Relaxed structures: P63/mmc Ta2GaC(0001) on P-4m2 InGaP2(112) [zincblende (110)]

11 cells of Ta2GaC(0001) on 2 of InGaP2(112), with [5-4-10] along [11-1]; the film is strained by +2.5% and −3.5% in the plane and +0.4% along its normal. The learned potential PET-MAD placed the film on the substrate, for up to three pairs of terminations. DFT then relaxed up to 6 Å on each side of the interface, with the rest of the substrate held and the rest of the film rigid, and the same atoms of each slab alone.

The interface (22 C, 44 Ga, 22 In, 44 P and 44 Ta atoms), relaxed in r2SCAN+rVV10:
176
Lattice="0 8.0219 0 -11.2703 0 0 0 0 48" pbc="T T F"
P -7.092 1.657 7.008
P -1.456 1.657 7.008
P -7.317 5.893 7.163
P -1.682 5.893 7.163
In -6.013 3.819 7.671
In -0.378 3.819 7.671
Ga -6.036 7.747 7.736
Ga -0.401 7.747 7.736
In -8.452 1.778 9.184
In -2.817 1.778 9.184
P -9.868 7.706 9.227
P -4.233 7.706 9.227
Ga -8.462 5.791 9.26
Ga -2.827 5.791 9.26
P -9.857 3.874 9.404
P -4.222 3.874 9.404
P -7.05 5.732 11.207
P -1.415 5.732 11.207
Ga -5.654 3.798 11.328
Ga -0.019 3.798 11.328
In -5.652 7.838 11.332
In -0.017 7.838 11.332
P -7.087 1.892 11.357
P -1.452 1.892 11.357
P -9.861 3.742 13.222
P -4.226 3.742 13.222
Ga -8.453 1.822 13.307
Ga -2.818 1.822 13.307
In -8.453 5.833 13.307
In -2.818 5.833 13.307
P -9.861 7.925 13.392
P -4.226 7.925 13.392
P -7.044 1.762 15.228
P -1.409 1.762 15.228
In -5.635 3.854 15.313
In 0 3.854 15.313
Ga -5.635 7.865 15.313
Ga 0 7.865 15.313
P -7.044 5.945 15.398
P -1.409 5.945 15.398
P -9.861 7.805 17.233
P -4.226 7.805 17.233
In -8.453 1.875 17.318
In -2.818 1.875 17.318
Ga -8.453 5.886 17.318
Ga -2.818 5.886 17.318
P -9.861 3.966 17.403
P -4.226 3.966 17.403
P -7.044 5.826 19.238
P -1.409 5.826 19.238
Ga -5.635 3.906 19.323
Ga 0 3.906 19.323
In -5.635 7.917 19.323
In 0 7.917 19.323
P -7.044 1.987 19.408
P -1.409 1.987 19.408
P -9.861 3.846 21.244
P -4.226 3.846 21.244
Ga -8.453 1.927 21.328
Ga -2.818 1.927 21.328
In -8.453 5.938 21.328
In -2.818 5.938 21.328
P -9.861 0.007 21.413
P -4.226 0.007 21.413
Ga -5.616 0.024 23.287
P -7.083 1.853 23.267
P -1.36 1.871 23.262
In -5.655 3.924 23.313
Ga -0.085 7.89 23.25
In -11.253 3.992 23.361
P -6.935 6.095 23.384
P -1.499 6.016 23.501
P -9.943 7.698 25.09
P -4.211 0.1 25.158
In -8.538 1.764 25.342
P -9.592 4.066 25.289
Ga -8.236 6.014 25.345
P -4.245 4.097 25.368
Ga -3.017 6.111 25.41
In -2.605 2.146 25.457
In -11.002 7.478 27.314
In -5.218 0.553 27.371
Ga -5.087 3.588 27.464
Ga -10.19 4.348 27.476
P -1.542 3.014 27.716
P -7.459 6 27.692
P -2.588 6.256 27.749
P -8.434 1.274 27.834
Ta -2.945 4.34 29.487
Ta -7.121 7.909 29.547
Ta -1.944 1.411 29.613
Ta -6.078 5.04 29.599
Ta -9.146 5.742 29.581
Ta -10.133 0.666 29.696
Ta -5.035 2.171 29.653
Ta -8.137 2.825 29.667
Ta -11.24 3.563 29.698
Ta -0.943 6.499 29.653
Ta -3.948 7.223 29.661
C -6.751 1.648 30.831
C -5.716 6.749 30.819
C -0.607 0.185 30.896
C -3.677 0.931 30.856
C -9.827 2.388 30.892
C -1.665 3.084 30.898
C -4.691 3.861 30.851
C -7.767 4.588 30.851
C -10.861 5.291 30.882
C -2.641 6.005 30.882
C -8.805 7.484 30.854
Ta -5.417 0.442 32.073
Ta -8.447 1.174 32.121
Ta -0.259 1.897 32.135
Ta -3.354 2.639 32.1
Ta -6.415 3.382 32.109
Ta -9.48 4.116 32.11
Ta -1.317 4.817 32.118
Ta -4.371 5.546 32.105
Ta -7.438 6.301 32.086
Ta -10.512 7 32.125
Ta -2.333 7.748 32.123
Ga -7.122 0.013 34.272
Ga -10.196 0.742 34.272
Ga -1.999 1.471 34.272
Ga -5.073 2.2 34.272
Ga -8.147 2.93 34.272
Ga -11.22 3.659 34.272
Ga -3.024 4.388 34.272
Ga -6.098 5.118 34.272
Ga -9.171 5.847 34.272
Ga -0.975 6.576 34.272
Ga -4.048 7.305 34.272
Ta -5.393 0.445 36.425
Ta -8.467 1.174 36.425
Ta -0.271 1.904 36.425
Ta -3.344 2.633 36.425
Ta -6.418 3.362 36.425
Ta -9.492 4.091 36.425
Ta -1.295 4.821 36.425
Ta -4.369 5.55 36.425
Ta -7.443 6.279 36.425
Ta -10.516 7.008 36.425
Ta -2.32 7.738 36.425
C -0.611 0.189 37.687
C -3.685 0.919 37.687
C -6.759 1.648 37.687
C -9.832 2.377 37.687
C -1.636 3.106 37.687
C -4.709 3.836 37.687
C -7.783 4.565 37.687
C -10.857 5.294 37.687
C -2.66 6.024 37.687
C -5.734 6.753 37.687
C -8.808 7.482 37.687
Ta -10.167 0.66 38.933
Ta -1.97 1.39 38.933
Ta -5.044 2.119 38.933
Ta -8.118 2.848 38.933
Ta -11.191 3.578 38.933
Ta -2.995 4.307 38.933
Ta -6.069 5.036 38.933
Ta -9.142 5.765 38.933
Ta -0.946 6.495 38.933
Ta -4.019 7.224 38.933
Ta -7.093 7.953 38.933
Ga -5.379 0.407 41.071
Ga -8.453 1.137 41.071
Ga -0.256 1.866 41.071
Ga -3.33 2.595 41.071
Ga -6.404 3.324 41.071
Ga -9.477 4.053 41.071
Ga -1.281 4.783 41.071
Ga -4.355 5.512 41.071
Ga -7.428 6.241 41.071
Ga -10.502 6.971 41.071
Ga -2.305 7.7 41.071

The strained slab of P63/mmc Ta2GaC(0001) alone (22 C, 22 Ga and 44 Ta atoms), relaxed in r2SCAN+rVV10:
88
Lattice="0 8.0219 0 -11.2703 0 0 0 0 25.6" pbc="T T F"
Ta -10.067 0.701 7.143
Ta -1.87 1.43 7.143
Ta -4.944 2.159 7.143
Ta -8.018 2.889 7.143
Ta -11.092 3.618 7.143
Ta -2.895 4.347 7.143
Ta -5.969 5.076 7.143
Ta -9.043 5.806 7.143
Ta -0.846 6.535 7.143
Ta -3.92 7.264 7.143
Ta -6.993 7.993 7.143
C -0.517 0.226 8.317
C -3.591 0.956 8.317
C -6.664 1.685 8.317
C -9.738 2.414 8.317
C -1.541 3.143 8.317
C -4.615 3.873 8.317
C -7.689 4.602 8.317
C -10.763 5.331 8.317
C -2.566 6.06 8.317
C -5.64 6.79 8.317
C -8.713 7.519 8.317
Ta -5.31 0.48 9.57
Ta -8.383 1.209 9.57
Ta -0.187 1.938 9.57
Ta -3.26 2.667 9.57
Ta -6.334 3.397 9.57
Ta -9.408 4.126 9.57
Ta -1.211 4.855 9.57
Ta -4.285 5.585 9.57
Ta -7.359 6.314 9.57
Ta -10.433 7.043 9.57
Ta -2.236 7.772 9.57
Ga -7.024 0.041 11.734
Ga -10.098 0.77 11.734
Ga -1.901 1.499 11.734
Ga -4.975 2.228 11.734
Ga -8.049 2.958 11.734
Ga -11.122 3.687 11.734
Ga -2.926 4.416 11.734
Ga -6 5.145 11.734
Ga -9.073 5.875 11.734
Ga -0.877 6.604 11.734
Ga -3.95 7.333 11.734
Ta -5.295 0.473 13.888
Ta -8.369 1.202 13.888
Ta -0.172 1.931 13.888
Ta -3.246 2.661 13.888
Ta -6.32 3.39 13.888
Ta -9.394 4.119 13.888
Ta -1.197 4.848 13.888
Ta -4.271 5.578 13.888
Ta -7.344 6.307 13.888
Ta -10.418 7.036 13.888
Ta -2.222 7.766 13.888
C -0.513 0.217 15.15
C -3.587 0.946 15.15
C -6.661 1.676 15.15
C -9.734 2.405 15.15
C -1.538 3.134 15.15
C -4.611 3.864 15.15
C -7.685 4.593 15.15
C -10.759 5.322 15.15
C -2.562 6.051 15.15
C -5.636 6.78 15.15
C -8.71 7.51 15.15
Ta -10.069 0.688 16.395
Ta -1.872 1.418 16.395
Ta -4.946 2.147 16.395
Ta -8.02 2.876 16.395
Ta -11.093 3.605 16.395
Ta -2.897 4.335 16.395
Ta -5.97 5.064 16.395
Ta -9.044 5.793 16.395
Ta -0.848 6.522 16.395
Ta -3.921 7.252 16.395
Ta -6.995 7.981 16.395
Ga -5.281 0.435 18.534
Ga -8.355 1.164 18.534
Ga -0.158 1.893 18.534
Ga -3.232 2.623 18.534
Ga -6.306 3.352 18.534
Ga -9.379 4.081 18.534
Ga -1.183 4.811 18.534
Ga -4.256 5.54 18.534
Ga -7.33 6.269 18.534
Ga -10.404 6.998 18.534
Ga -2.207 7.728 18.534
